Relaxed point defects in Ag2NIO3 (P212121)

Each is one defect in a periodic cell, named by the atoms that it adds and removes. Nearby atoms may have rearranged, and its site needn't be the most stable one. Unless it was free, the lattice is the bulk crystal's, which may come from another functional.

One Ag vacancy (Ag31I16N16O48, charge +1), loosely relaxed in r2SCAN:
111
Lattice="7.2179 -7.813 0 -7.2179 -7.813 0 0 0 -17.2778" pbc="T T T"
O -2.609 -5.759 -16.875
O 4.57 -5.643 -16.863
I -0.33 -10.507 -16.49
I -0.35 -2.762 -16.486
Ag 1.256 -8.086 -16.263
Ag -6.028 -8.015 -16.261
Ag -1.809 -8.013 -16.266
Ag 5.357 -7.998 -16.328
N -3.597 -5.581 -16.072
N 3.583 -5.515 -16.07
O 3.06 -12.273 -16.045
O 2.953 -4.416 -16.036
O -3.96 -6.54 -15.349
O 3.25 -6.481 -15.342
O -4.885 -9.292 -14.291
O 2.357 -9.321 -14.308
I -0.274 -14.344 -14.214
Ag 1.55 -11.904 -14.16
O -2.693 -9.224 -14.162
O 4.549 -9.248 -14.203
I -0.224 -6.541 -14.201
Ag 1.546 -4.033 -14.052
Ag -1.224 -11.441 -14.001
Ag -1.248 -3.689 -13.943
N 3.416 -8.937 -13.755
N -3.833 -8.911 -13.727
O -3.392 -4.293 -13.226
O 3.858 -4.269 -13.237
O -3.895 -8.174 -12.678
O 3.353 -8.201 -12.705
N -3.441 -5.022 -12.174
N 3.791 -5.005 -12.191
Ag 1.215 -7.597 -11.962
Ag -6.015 -7.545 -11.959
Ag -1.578 -7.944 -11.899
Ag 5.631 -7.92 -11.887
I 0.238 -10.432 -11.755
O 2.651 -5.314 -11.752
O -4.571 -5.321 -11.708
I 0.21 -2.596 -11.737
O -2.377 -5.41 -11.63
O 4.843 -5.392 -11.627
O -3.24 -10.403 -10.636
O 3.98 -10.387 -10.645
N -3.576 -9.464 -9.878
N 3.636 -9.454 -9.885
O -2.954 -8.361 -9.878
O 4.234 -8.337 -9.89
Ag -1.229 -11.87 -9.718
Ag -1.233 -4.084 -9.723
Ag 1.793 -4.067 -9.662
Ag 1.798 -11.865 -9.629
I 0.351 -14.409 -9.412
I 0.365 -6.621 -9.435
O -4.559 -9.621 -9.08
O 2.661 -9.627 -9.078
O -0.93 -9.902 -8.182
O -0.95 -2.088 -8.208
I -3.261 -5.099 -7.829
I 3.971 -5.097 -7.837
Ag -1.814 -7.655 -7.627
Ag 5.406 -7.654 -7.61
Ag -4.833 -7.634 -7.551
Ag 2.4 -7.654 -7.549
O 0.673 -11.161 -7.376
N 0.053 -10.058 -7.381
O 0.652 -3.351 -7.412
N 0.037 -2.245 -7.414
O 0.379 -1.304 -6.661
O 0.387 -9.117 -6.626
O 1.238 -14.119 -5.657
O 1.276 -6.295 -5.692
O -0.919 -6.376 -5.595
O -0.954 -14.216 -5.538
I -3.361 -9.117 -5.524
I 3.862 -9.143 -5.526
Ag 2.053 -3.749 -5.402
Ag -2.371 -11.952 -5.312
Ag 2.039 -11.607 -5.342
Ag -2.396 -4.202 -5.249
N 0.186 -14.518 -5.097
N 0.216 -6.668 -5.132
O -0.263 -11.387 -4.565
O -0.242 -3.536 -4.595
O 0.252 -15.263 -4.059
O 0.27 -7.372 -4.063
N -0.166 -10.57 -3.573
N -0.181 -2.805 -3.541
Ag 2.369 -8.059 -3.303
Ag -4.821 -7.999 -3.309
Ag -2.045 -7.543 -3.268
O 0.972 -10.21 -3.211
Ag 5.156 -7.702 -3.209
I 3.353 -5.216 -3.094
O 0.957 -2.481 -3.11
O -1.211 -10.165 -3
I -3.846 -5.17 -2.995
O -1.234 -2.44 -2.969
O -0.464 -13.102 -1.944
O -0.282 -5.206 -1.916
N -0.1 -14.033 -1.191
O 6.537 -7.362 -1.247
O -0.616 -7.273 -1.249
N 0.024 -6.186 -1.198
Ag -2.282 -11.531 -1.132
Ag 1.826 -3.762 -1.017
Ag -2.461 -3.714 -0.962
I -3.969 -9.054 -0.803
I 3.242 -9.123 -0.792
O 0.836 -13.869 -0.361
O 1.01 -6.078 -0.389

One Ag vacancy (Ag31I16N16O48, charge -1), relaxed in r2SCAN:
111
Lattice="7.2179 -7.813 0 -7.2179 -7.813 0 0 0 -17.2778" pbc="T T T"
O 4.578 -5.693 -16.862
O -2.574 -5.845 -16.849
I -0.284 -10.593 -16.479
I -0.293 -2.779 -16.454
Ag -1.714 -8.093 -16.275
Ag 1.246 -8.09 -16.275
Ag -6.02 -8.01 -16.266
Ag 5.436 -8.023 -16.314
N -3.547 -5.591 -16.062
O -4.04 -4.43 -16.068
N 3.615 -5.532 -16.048
O 3 -4.419 -16.039
O -3.987 -6.487 -15.303
O 3.284 -6.458 -15.273
Ag 1.545 -11.895 -14.314
O -4.871 -9.281 -14.292
O 2.365 -9.317 -14.295
I -0.266 -14.327 -14.18
O 4.559 -9.266 -14.194
O -2.678 -9.232 -14.178
I -0.219 -6.526 -14.174
Ag 1.53 -4.04 -14.123
Ag -1.246 -11.466 -13.979
Ag -1.275 -3.719 -13.954
N -3.811 -8.906 -13.738
N 3.429 -8.939 -13.749
O -3.439 -4.268 -13.212
O 3.82 -4.248 -13.202
O -3.865 -8.163 -12.693
O 3.378 -8.185 -12.71
N -3.483 -5.008 -12.169
N 3.768 -5 -12.169
Ag 1.237 -7.593 -11.967
Ag -6.005 -7.549 -11.981
Ag -1.558 -7.96 -11.876
Ag 5.653 -7.948 -11.859
I 0.221 -10.422 -11.751
I 0.198 -2.599 -11.752
O -4.607 -5.325 -11.699
O 2.636 -5.327 -11.721
O -2.412 -5.394 -11.634
O 4.829 -5.388 -11.62
O -3.273 -10.37 -10.641
O 3.954 -10.362 -10.64
N -3.604 -9.439 -9.872
N 3.61 -9.435 -9.872
O -2.984 -8.332 -9.877
O 4.207 -8.315 -9.883
Ag -1.191 -11.911 -9.718
Ag -1.218 -4.127 -9.718
Ag 1.747 -4.081 -9.673
Ag 1.752 -11.897 -9.645
I 0.332 -14.482 -9.416
I 0.345 -6.67 -9.423
O -4.574 -9.599 -9.064
O 2.646 -9.61 -9.057
O -0.945 -9.926 -8.197
O -0.97 -2.113 -8.225
I 3.951 -5.049 -7.86
I -3.269 -5.045 -7.837
Ag -1.858 -7.642 -7.622
Ag 5.354 -7.641 -7.604
Ag -4.805 -7.6 -7.542
Ag 2.419 -7.626 -7.545
O 0.647 -11.192 -7.383
N 0.028 -10.086 -7.389
O 0.62 -3.385 -7.419
N 0.007 -2.275 -7.424
O 0.35 -1.342 -6.663
O 0.359 -9.153 -6.622
O 1.214 -14.128 -5.665
O 1.259 -6.308 -5.693
O -0.979 -14.203 -5.574
O -0.935 -6.355 -5.645
I -3.373 -9.114 -5.513
I 3.855 -9.131 -5.514
Ag 2.062 -3.741 -5.427
Ag -2.367 -11.95 -5.305
Ag 2.051 -11.598 -5.346
N 0.183 -6.675 -5.158
Ag -2.391 -4.198 -5.222
N 0.153 -14.526 -5.121
O -0.244 -11.385 -4.557
O -0.218 -3.545 -4.585
O 0.207 -15.281 -4.093
O 0.208 -7.395 -4.102
N -0.16 -10.571 -3.561
N -0.166 -2.804 -3.535
Ag -4.858 -7.968 -3.311
Ag 2.344 -8.039 -3.295
O 0.976 -10.207 -3.193
Ag -2.075 -7.531 -3.183
Ag 5.139 -7.698 -3.1
I 3.352 -5.227 -3.123
O 0.967 -2.466 -3.101
O -1.212 -10.173 -2.998
I -3.864 -5.193 -3.019
O -1.224 -2.447 -2.973
O -0.434 -13.125 -1.983
O -0.275 -5.221 -1.973
O -0.573 -7.275 -1.254
N -0.045 -14.018 -1.199
O 6.637 -7.373 -1.246
N 0.038 -6.164 -1.212
Ag -2.314 -11.53 -1.111
Ag -2.477 -3.711 -0.969
Ag 1.894 -3.725 -1.027
I -3.919 -8.995 -0.82
I 3.311 -8.999 -0.811
O 0.863 -13.803 -0.352
O 0.988 -6.015 -0.376

One N vacancy (Ag32I16N15O48, charge +1), loosely relaxed in r2SCAN:
111
Lattice="7.2179 -7.813 0 -7.2179 -7.813 0 0 0 -17.2778" pbc="T T T"
O -2.657 -5.682 -16.916
O 4.585 -5.703 -16.862
I -0.33 -2.725 -16.493
I -0.3 -10.523 -16.441
Ag -1.776 -7.969 -16.259
Ag 5.471 -7.978 -16.262
Ag -5.995 -8.005 -16.19
Ag 1.236 -7.998 -16.242
N 3.603 -5.551 -16.062
N -3.613 -5.529 -16.086
O 2.995 -12.232 -16.048
O 2.991 -4.44 -16.048
O -3.931 -6.475 -15.328
O 3.26 -6.494 -15.314
O -4.834 -9.293 -14.307
O 2.378 -9.287 -14.302
I -0.223 -14.299 -14.16
O -2.642 -9.222 -14.174
O 4.573 -9.244 -14.207
I -0.227 -6.482 -14.195
Ag 1.543 -11.849 -14.094
Ag 1.551 -4.021 -14.078
Ag -1.264 -3.689 -13.968
Ag -1.246 -11.466 -13.908
N 3.444 -8.923 -13.752
N -3.783 -8.91 -13.738
O -3.412 -4.282 -13.191
O 3.836 -4.289 -13.207
O -3.85 -8.176 -12.69
O 3.397 -8.194 -12.696
N 3.782 -5.023 -12.161
N -3.454 -5.018 -12.145
Ag 1.245 -7.585 -12.012
Ag -1.541 -7.93 -11.893
Ag 5.661 -7.946 -11.854
Ag -5.989 -7.558 -11.94
I 0.215 -2.574 -11.773
I 0.259 -10.398 -11.718
O -4.58 -5.332 -11.675
O 2.649 -5.344 -11.712
O -2.385 -5.403 -11.608
O 4.844 -5.398 -11.605
O -3.206 -10.427 -10.673
O 3.953 -10.375 -10.574
N -3.551 -9.498 -9.911
O -2.931 -8.392 -9.891
N 3.662 -9.445 -9.789
O 4.325 -8.359 -9.787
Ag -1.192 -11.921 -9.716
Ag -1.226 -4.147 -9.735
Ag 1.734 -4.078 -9.715
Ag 1.781 -11.861 -9.634
I 0.344 -6.649 -9.46
I 0.341 -14.464 -9.359
O -4.546 -9.659 -9.127
O 2.693 -9.579 -8.975
O -0.922 -9.935 -8.168
O -0.935 -2.192 -8.241
I -3.315 -5.073 -7.8
I 3.903 -5.018 -7.828
Ag -4.687 -7.673 -7.682
Ag 5.46 -7.703 -7.578
Ag -1.763 -7.634 -7.624
Ag 2.416 -7.567 -7.551
N 0.048 -10.105 -7.365
O 0.671 -3.433 -7.416
N 0.036 -2.336 -7.427
O 0.643 -11.229 -7.347
O 0.344 -1.395 -6.658
O 0.407 -9.173 -6.61
O -0.978 -14.163 -5.797
O -0.971 -6.418 -5.559
O 1.225 -6.349 -5.642
I -3.413 -9.124 -5.549
I 3.932 -9.087 -5.525
Ag 2.133 -3.782 -5.474
Ag 2.126 -11.4 -5.395
Ag -2.207 -12.152 -5.335
Ag -2.319 -4.156 -5.291
O 0.202 -14.413 -5.235
N 0.161 -6.724 -5.093
O -0.197 -11.368 -4.57
O -0.168 -3.598 -4.578
O 0.119 -15.161 -4.1
O 0.208 -7.443 -4.035
N -0.134 -2.829 -3.555
N -0.196 -10.606 -3.533
Ag -4.972 -8.076 -3.369
Ag 2.368 -7.993 -3.344
Ag -2.121 -7.675 -3.184
Ag 5.158 -7.47 -3.185
I -3.971 -5.24 -3.208
O 0.917 -10.245 -3.071
I 3.388 -5.161 -3.097
O 0.998 -2.485 -3.107
O -1.28 -10.256 -3.017
O -1.198 -2.444 -3.022
O -0.405 -5.223 -1.993
O -0.332 -12.985 -1.915
N 0.032 -13.945 -1.197
O -0.635 -7.275 -1.247
O 6.654 -7.253 -1.243
N -0.034 -6.16 -1.25
Ag -2.417 -3.717 -1.136
Ag -2.397 -11.477 -1.002
Ag 1.858 -11.506 -1.01
Ag 1.815 -3.702 -0.99
I 3.322 -8.971 -0.857
I -3.927 -8.948 -0.844
O 0.967 -5.996 -0.477
O 1.015 -13.803 -0.403

One N vacancy (Ag32I16N15O48, charge -1), relaxed in r2SCAN:
111
Lattice="7.2179 -7.813 0 -7.2179 -7.813 0 0 0 -17.2778" pbc="T T T"
Ag -6.249 -7.792 -16.92
O -2.598 -5.728 -16.86
O 4.402 -5.708 -16.776
Ag 5.389 -7.92 -16.557
I -0.291 -2.688 -16.53
I -0.355 -10.608 -16.411
Ag -1.775 -8.04 -16.176
Ag 1.139 -8.035 -16.153
O 3.043 -12.276 -16.02
N -3.553 -5.571 -16.029
N 3.451 -5.513 -15.954
O 2.875 -4.381 -15.953
O -3.864 -6.495 -15.25
O 3.099 -6.426 -15.178
I -0.199 -14.374 -14.303
O 2.339 -9.315 -14.299
O 4.532 -9.203 -14.304
O -4.82 -9.298 -14.237
Ag 1.546 -11.922 -14.112
O -2.63 -9.273 -14.08
I -0.273 -6.467 -14.132
Ag 1.503 -3.97 -14.011
Ag -1.277 -3.585 -14.031
Ag -1.235 -11.614 -13.9
N 3.418 -8.912 -13.8
N -3.773 -8.929 -13.672
O 3.815 -4.277 -13.164
O -3.384 -4.221 -13.207
O 3.392 -8.176 -12.748
O -3.833 -8.161 -12.639
N -3.432 -4.976 -12.173
N 3.763 -5.036 -12.137
Ag 1.255 -7.593 -11.976
Ag -5.995 -7.516 -12.045
Ag 5.667 -7.905 -11.926
Ag -1.543 -7.954 -11.827
I 0.195 -2.577 -11.75
I 0.228 -10.42 -11.739
O 2.633 -5.353 -11.679
O -4.564 -5.306 -11.727
O -2.372 -5.361 -11.625
O 4.827 -5.438 -11.601
O 3.937 -10.345 -10.655
O -3.274 -10.405 -10.614
N 3.626 -9.41 -9.882
O 4.239 -8.3 -9.916
N -3.591 -9.471 -9.842
O -2.941 -8.383 -9.826
Ag -1.186 -11.945 -9.694
Ag 1.777 -11.876 -9.662
Ag -1.195 -4.12 -9.729
Ag 1.742 -4.091 -9.661
I 0.358 -14.47 -9.469
I 0.314 -6.688 -9.423
O -4.577 -9.613 -9.048
O 2.681 -9.571 -9.043
O -0.912 -9.948 -8.194
O -0.971 -2.09 -8.247
I -3.243 -5.072 -7.893
I 3.929 -5.036 -7.844
Ag 5.376 -7.607 -7.661
Ag -1.86 -7.708 -7.523
Ag -4.785 -7.627 -7.525
Ag 2.409 -7.571 -7.537
N 0.012 -2.256 -7.453
O 0.713 -11.188 -7.405
N 0.075 -10.092 -7.402
O 0.593 -3.385 -7.422
O 0.389 -1.316 -6.719
O 0.403 -9.154 -6.639
O -0.883 -14.141 -5.708
O 1.311 -14.062 -5.741
O -0.953 -6.4 -5.553
O 1.24 -6.342 -5.606
I 3.89 -9.077 -5.515
Ag 2.15 -11.599 -5.432
I -3.378 -9.075 -5.413
Ag -2.219 -4.081 -5.449
Ag 2.107 -3.652 -5.42
Ag -2.352 -11.873 -5.332
N 0.236 -14.479 -5.232
N 0.167 -6.735 -5.081
O -0.176 -11.416 -4.61
O -0.122 -3.453 -4.582
O 0.267 -15.265 -4.23
O 0.198 -7.497 -4.056
N -0.129 -10.709 -3.538
N -0.124 -2.758 -3.497
Ag 2.367 -8.013 -3.291
Ag 5.206 -7.766 -3.272
I -3.629 -5.151 -3.213
O 0.998 -10.374 -3.094
Ag -2.215 -7.734 -3.089
I 3.395 -5.216 -3.131
O -1.196 -10.385 -2.961
O -1.217 -2.436 -2.972
O 0.978 -2.422 -3
Ag -5.299 -7.485 -2.572
O -0.271 -5.267 -1.997
O -0.451 -13.678 -1.44
O 6.304 -7.22 -1.362
O -0.619 -7.297 -1.231
N 0.016 -6.201 -1.215
O 0.959 -13.721 -1.021
Ag -2.251 -11.743 -1.048
Ag 1.835 -11.64 -0.983
Ag 1.907 -3.764 -1.025
Ag -2.388 -3.702 -1.039
I -3.808 -9.058 -0.764
I 3.121 -9.072 -0.78
O 0.966 -6.05 -0.377

One I vacancy (Ag32I15N16O48, charge -1), loosely relaxed in r2SCAN:
111
Lattice="7.2179 -7.813 0 -7.2179 -7.813 0 0 0 -17.2778" pbc="T T T"
O -2.496 -5.703 -16.849
O 4.573 -5.703 -16.835
I -0.311 -2.707 -16.478
I -0.392 -10.594 -16.358
Ag -1.703 -7.967 -16.257
Ag 1.223 -8.085 -16.222
Ag 5.489 -7.963 -16.189
O 3.02 -12.342 -16.119
Ag -6.024 -7.903 -16.132
N -3.542 -5.591 -16.11
N 3.645 -5.548 -15.976
O 2.994 -4.459 -15.955
O -3.874 -6.573 -15.393
O 3.383 -6.472 -15.173
O 2.601 -9.536 -14.518
O -2.846 -9.265 -14.373
O -5.026 -9.218 -14.237
I -0.186 -14.177 -14.052
O 4.72 -9.138 -14.087
I -0.065 -6.7 -14.042
Ag -1.11 -3.808 -14.022
Ag 1.678 -4.284 -13.884
N 3.492 -9.062 -13.783
N -3.899 -8.931 -13.768
Ag -1.099 -10.632 -13.465
O -3.265 -4.277 -13.197
O -3.153 -11.91 -13.121
O 3.181 -8.481 -12.688
O -3.819 -8.288 -12.665
Ag 1.073 -11.926 -12.535
Ag 0.974 -9.17 -12.312
N -3.263 -5.059 -12.204
N 3.986 -4.877 -12.109
Ag 5.587 -7.823 -11.977
Ag -6.008 -7.694 -11.889
Ag -1.529 -8.123 -11.763
O 2.852 -5.342 -11.803
O -2.196 -5.487 -11.704
O -4.38 -5.406 -11.694
I 0.28 -2.707 -11.729
O -2.21 -12.982 -11.447
Ag -0.731 -10.738 -10.744
O 4.057 -10.417 -10.682
O -3.211 -10.429 -10.494
N 3.71 -9.452 -9.969
O 4.332 -8.349 -9.993
N -3.645 -9.48 -9.789
O -3.085 -8.342 -9.818
Ag 1.813 -4.28 -9.764
Ag 1.731 -11.738 -9.744
I 0.307 -6.857 -9.609
Ag -1.105 -4.183 -9.647
I 0.4 -14.294 -9.466
O 2.7 -9.571 -9.194
O -4.651 -9.662 -9.045
O -0.932 -10.011 -8.454
O -1.028 -1.921 -8.262
I -3.242 -5 -7.853
Ag 5.372 -7.474 -7.766
I 3.821 -5.045 -7.778
Ag -1.825 -7.587 -7.659
Ag 2.361 -7.579 -7.661
Ag -4.866 -7.543 -7.618
O 0.703 -11.117 -7.494
N -0.045 -10.097 -7.547
O 0.416 -3.364 -7.481
N -0.086 -2.196 -7.451
O 0.083 -9.162 -6.719
O 0.331 -1.334 -6.647
O 1.174 -14.087 -5.657
O -1.02 -14.17 -5.582
I -3.446 -9.086 -5.594
I 3.741 -9.094 -5.592
O 1.149 -6.349 -5.649
Ag 1.993 -3.791 -5.616
O -1.041 -6.4 -5.5
Ag 2.024 -11.54 -5.434
Ag -2.448 -11.89 -5.254
Ag -2.406 -4.1 -5.287
N 0.109 -14.485 -5.125
N 0.099 -6.732 -5.082
O -0.255 -11.344 -4.577
O -0.229 -3.549 -4.59
O 0.159 -15.241 -4.09
O 0.168 -7.491 -4.051
N -0.183 -2.795 -3.553
N -0.222 -10.615 -3.522
Ag -4.905 -8.025 -3.372
Ag 2.326 -8.056 -3.342
Ag 5.104 -7.657 -3.203
Ag -2.121 -7.665 -3.141
I -3.874 -5.188 -3.082
I 3.342 -5.214 -3.073
O 0.94 -2.467 -3.096
O 0.896 -10.301 -3.04
O -1.299 -10.242 -2.995
O -1.255 -2.412 -3.019
O -0.386 -13.054 -1.994
O -0.334 -5.24 -1.98
N -0.05 -13.984 -1.226
O -0.582 -7.295 -1.247
O 6.569 -7.288 -1.24
N 0.009 -6.173 -1.218
Ag -2.405 -11.481 -1.007
Ag -2.4 -3.701 -1.031
Ag 1.864 -3.716 -0.968
Ag 1.797 -11.516 -0.907
I 3.284 -8.959 -0.812
I -3.969 -8.942 -0.844
O 0.911 -13.811 -0.407
O 0.965 -6.003 -0.394

One I vacancy (Ag32I15N16O48, charge -2, atomic moments summing to 0.6 μB), relaxed in r2SCAN:
111
Lattice="7.2179 -7.813 0 -7.2179 -7.813 0 0 0 -17.2778" pbc="T T T"
O 4.635 -5.729 -16.87
O -2.555 -5.643 -16.876
I -0.338 -2.682 -16.479
I -0.36 -10.565 -16.402
Ag 1.277 -8.047 -16.167
Ag 5.442 -7.995 -16.173
Ag -1.636 -7.88 -16.195
O 2.903 -12.375 -16.13
Ag -6.059 -7.919 -16.113
N -3.606 -5.59 -16.137
N 3.701 -5.545 -16.023
O 3.078 -4.442 -16.018
O -3.89 -6.596 -15.436
O 3.409 -6.458 -15.216
O 2.576 -9.533 -14.536
O -2.89 -9.276 -14.535
O -5.066 -9.292 -14.264
I -0.03 -6.582 -14.083
I -0.234 -14.202 -14.041
O 4.674 -9.115 -14.036
Ag 1.726 -4.186 -13.954
Ag -1.065 -3.801 -13.972
N -3.914 -8.931 -13.884
N 3.431 -9.081 -13.749
Ag -1.024 -10.46 -13.51
O -3.204 -4.349 -13.192
O -3.128 -11.924 -13.144
O -3.789 -8.235 -12.818
O 3.096 -8.573 -12.629
Ag 0.989 -12.101 -12.499
N -3.204 -5.137 -12.199
N 3.966 -4.86 -12.12
Ag 5.681 -7.971 -11.99
Ag 1.039 -9.384 -11.925
Ag -1.48 -8.203 -11.851
Ag -5.906 -7.663 -11.888
O 2.823 -5.328 -11.849
O -4.314 -5.516 -11.716
O -2.127 -5.524 -11.668
I 0.326 -2.686 -11.691
O -2.262 -12.935 -11.392
Ag -0.947 -10.85 -10.779
O 4.216 -10.363 -10.631
O -3.378 -10.498 -10.413
O 4.418 -8.264 -10.007
Ag 1.624 -11.498 -9.909
N 3.87 -9.408 -9.904
O -3.159 -8.395 -9.813
Ag 1.792 -4.342 -9.762
N -3.748 -9.51 -9.721
Ag -1.119 -4.208 -9.671
I 0.342 -6.898 -9.581
I 0.411 -14.307 -9.462
O 2.926 -9.563 -9.057
O -4.726 -9.648 -8.929
O -1.046 -9.997 -8.37
O -1.067 -1.926 -8.216
I -3.277 -4.998 -7.871
Ag 5.442 -7.419 -7.795
Ag -1.857 -7.564 -7.694
Ag 2.404 -7.578 -7.656
I 3.811 -5.035 -7.736
Ag -4.888 -7.518 -7.613
O 0.669 -11.089 -7.547
N -0.098 -10.078 -7.532
O 0.317 -3.436 -7.457
N -0.136 -2.245 -7.416
O 0.085 -9.149 -6.704
O 0.328 -1.41 -6.607
O 1.176 -14.083 -5.654
Ag 1.984 -3.754 -5.663
O -1.018 -14.174 -5.572
I -3.45 -9.061 -5.571
I 3.758 -9.091 -5.563
O 1.141 -6.349 -5.628
Ag 2.031 -11.528 -5.544
O -1.051 -6.394 -5.502
Ag -2.391 -4.108 -5.329
Ag -2.453 -11.853 -5.234
N 0.114 -14.488 -5.121
N 0.084 -6.724 -5.071
O -0.235 -11.355 -4.596
O -0.224 -3.575 -4.569
O 0.17 -15.254 -4.093
O 0.143 -7.476 -4.031
N -0.199 -10.617 -3.547
N -0.18 -2.803 -3.547
Ag -4.9 -8.01 -3.352
Ag 2.313 -8.027 -3.355
Ag 5.098 -7.657 -3.223
O 0.919 -10.294 -3.071
Ag -2.12 -7.649 -3.086
I -3.88 -5.164 -3.108
I 3.358 -5.196 -3.059
O 0.943 -2.464 -3.096
O -1.276 -10.245 -3.018
O -1.252 -2.411 -3.019
O -0.373 -13.075 -2.018
O -0.362 -5.211 -1.968
N -0.048 -14.011 -1.252
O 6.566 -7.311 -1.278
O -0.554 -7.263 -1.21
N 0.024 -6.132 -1.211
Ag -2.385 -11.464 -1.006
Ag -2.424 -3.67 -1.045
Ag 1.872 -3.66 -0.978
Ag 1.787 -11.526 -0.935
I -3.935 -8.913 -0.836
I 3.254 -8.944 -0.825
O 0.905 -13.847 -0.424
O 1.005 -5.942 -0.424

One interstitial Ag atom (Ag33I16N16O48, charge +1), loosely relaxed in r2SCAN:
113
Lattice="7.2179 -7.813 0 -7.2179 -7.813 0 0 0 -17.2778" pbc="T T T"
O 4.46 -5.756 -16.792
O -2.683 -5.646 -16.828
I -0.375 -2.711 -16.474
I -0.376 -10.833 -16.214
Ag -6.017 -8.036 -16.156
Ag 5.45 -7.989 -16.229
Ag 1.128 -8.094 -16.061
Ag -1.874 -7.986 -16.113
N 3.468 -5.608 -16.005
N -3.637 -5.522 -15.998
O 2.826 -4.513 -16.03
O 2.946 -12.239 -15.941
O -3.94 -6.484 -15.248
O 3.142 -6.534 -15.233
O -4.85 -9.322 -14.257
O 2.335 -9.335 -14.248
O 4.53 -9.254 -14.206
I -0.303 -6.507 -14.175
I -0.232 -14.349 -14.12
O -2.655 -9.308 -14.136
Ag 1.494 -4.011 -14.011
Ag 1.519 -11.931 -13.885
Ag -1.287 -3.625 -13.934
N -3.786 -8.95 -13.702
N 3.409 -8.937 -13.728
Ag -1.249 -11.607 -13.578
O -3.371 -4.293 -13.147
O 3.744 -4.331 -13.141
O -3.832 -8.183 -12.681
O 3.375 -8.191 -12.69
N 3.706 -5.062 -12.087
N -3.411 -5.033 -12.101
Ag 1.225 -7.542 -11.973
Ag -5.973 -7.617 -11.919
Ag -1.548 -7.953 -11.769
Ag 5.667 -7.986 -11.791
I 0.214 -2.597 -11.727
I 0.28 -10.37 -11.627
O -4.539 -5.357 -11.641
O -2.345 -5.409 -11.559
O 2.583 -5.38 -11.62
O 4.779 -5.427 -11.546
O -3.267 -10.357 -10.636
O 3.97 -10.389 -10.59
N -3.625 -9.443 -9.861
O -3.045 -8.313 -9.862
O 4.203 -8.333 -9.853
N 3.621 -9.46 -9.827
Ag -1.196 -11.898 -9.682
Ag 1.778 -11.928 -9.594
Ag -1.213 -4.086 -9.642
Ag 1.732 -4.079 -9.58
I 0.336 -14.465 -9.415
I 0.321 -6.647 -9.401
O -4.585 -9.635 -9.047
O 2.666 -9.638 -9.002
O -0.991 -9.859 -8.194
O -0.952 -2.084 -8.173
I -3.255 -5.048 -7.766
I 3.966 -5.04 -7.839
Ag -4.826 -7.601 -7.575
Ag -1.868 -7.601 -7.643
Ag 2.452 -7.591 -7.64
Ag 5.401 -7.595 -7.592
O 0.535 -11.201 -7.388
N -0.027 -10.059 -7.389
N 0.025 -2.222 -7.367
O 0.654 -3.324 -7.35
O 0.354 -9.15 -6.619
O 0.351 -1.276 -6.614
O 1.27 -14.085 -5.671
O 1.402 -6.254 -5.717
O -0.793 -6.242 -5.679
Ag 2.128 -11.506 -5.574
O -0.922 -14.153 -5.53
I -3.378 -9.103 -5.536
I 3.846 -9.059 -5.51
Ag 2.081 -3.721 -5.405
Ag -2.34 -11.977 -5.307
N 0.319 -6.597 -5.191
Ag -2.326 -4.038 -5.24
N 0.224 -14.446 -5.087
O -0.168 -11.343 -4.557
O -0.193 -3.432 -4.528
O 0.309 -7.321 -4.137
O 0.292 -15.141 -4.013
Ag -2.183 -7.219 -3.766
N -0.2 -10.592 -3.541
N -0.145 -2.676 -3.494
Ag -4.814 -8.008 -3.268
Ag 2.432 -7.961 -3.312
Ag 5.213 -7.585 -3.261
I 3.372 -5.167 -3.065
I -3.94 -5.066 -3.098
O -1.306 -10.248 -3.038
O 0.881 -10.192 -3.018
O 0.987 -2.365 -3.036
O -1.208 -2.28 -2.957
O -0.336 -4.938 -1.977
O -0.351 -12.97 -1.862
O -0.965 -6.997 -1.627
N -0.149 -6.032 -1.403
N -0.028 -13.963 -1.166
O 6.53 -7.23 -1.211
Ag -2.442 -3.631 -1.069
Ag -0.323 -9.093 -1.019
Ag 1.806 -3.711 -0.988
Ag -2.467 -11.557 -0.928
Ag 1.832 -11.563 -0.859
I -3.871 -8.971 -0.748
I 3.149 -8.941 -0.726
O 0.814 -6.195 -0.611
O 0.978 -13.886 -0.389
